Relaxed surfaces of ZrTaN3 (Cmcm)

Miller indices refer to the conventional cell with roughly a = 3.1 Å, b = 10.1 Å, c = 7.5 Å. A slab's termination, or an adsorbate's site, needn't be the most stable one. Unless it was free, the lattice is the bulk crystal's, which may come from another functional.

A (011) slab (24 N, 8 Ta and 8 Zr atoms), relaxed in PBEsol:
40
Lattice="3.0318 0 0 0 12.2837 0 0 0 26.2951" pbc="T T F"
N 1.516 1.278 7.704
N 0 10.651 7.712
N 1.516 4.362 8.287
Ta 1.516 11.701 8.47
Zr 0 2.309 8.619
Ta 0 5.62 8.732
N 1.516 7.179 8.68
Zr 0 8.868 8.977
N 0 0.32 9.842
N 1.516 10.03 9.824
N 1.516 2.709 10.404
N 0 5.341 10.643
N 0 8.158 11.33
Zr 1.516 0.412 11.506
Ta 0 3.399 11.58
Zr 1.516 6.481 11.738
Ta 1.516 9.628 11.787
N 0 10.977 12.058
N 0 1.625 12.502
N 1.516 4.247 12.831
N 0 6.554 13.464
N 1.516 9.176 13.793
N 1.516 12.108 14.237
Ta 0 1.173 14.508
Zr 0 4.32 14.558
Ta 1.516 7.402 14.715
Zr 0 10.389 14.789
N 1.516 2.643 14.965
N 1.516 5.46 15.652
N 0 8.092 15.891
N 0 0.771 16.471
N 1.516 10.481 16.453
Zr 1.516 1.933 17.319
N 0 3.622 17.615
Ta 1.516 5.181 17.563
Zr 1.516 8.493 17.676
Ta 0 11.384 17.825
N 0 6.439 18.008
N 1.516 0.15 18.583
N 0 9.523 18.591

A (001) slab (24 N, 8 Ta and 8 Zr atoms), relaxed in PBEsol:
40
Lattice="3.0318 0 0 0 9.8258 0 0 0 29.7435" pbc="T T F"
N 1.516 5.87 7.521
Zr 0 7.151 7.97
N 1.516 8.756 8.489
N 0 3.527 8.995
Ta 1.516 4.709 9.172
Ta 0 0.061 9.445
N 1.516 1.302 9.944
N 0 6.343 9.873
N 0 8.91 11.101
Zr 0 2.607 11.16
N 1.516 4.112 11.193
Zr 1.516 7.319 11.204
N 1.516 1.346 12.492
N 0 6.248 12.563
Ta 0 0.032 13.018
Ta 1.516 4.863 13.047
N 1.516 8.478 13.505
N 0 3.553 13.582
N 0 0.875 14.846
Zr 0 7.281 14.829
Zr 1.516 2.368 14.915
N 1.516 5.788 14.897
N 0 3.565 16.238
N 1.516 8.465 16.161
Ta 1.516 4.944 16.726
Ta 0 9.776 16.696
N 1.516 1.335 17.181
N 0 6.259 17.252
Zr 0 2.406 18.54
N 1.516 3.997 18.642
Zr 1.516 7.52 18.583
N 0 9.025 18.55
N 0 6.215 19.799
N 1.516 1.43 19.871
Ta 1.516 4.974 20.299
Ta 0 9.622 20.571
N 1.516 8.44 20.749
N 0 3.843 21.255
Zr 1.516 2.238 21.773
N 0 0.957 22.222
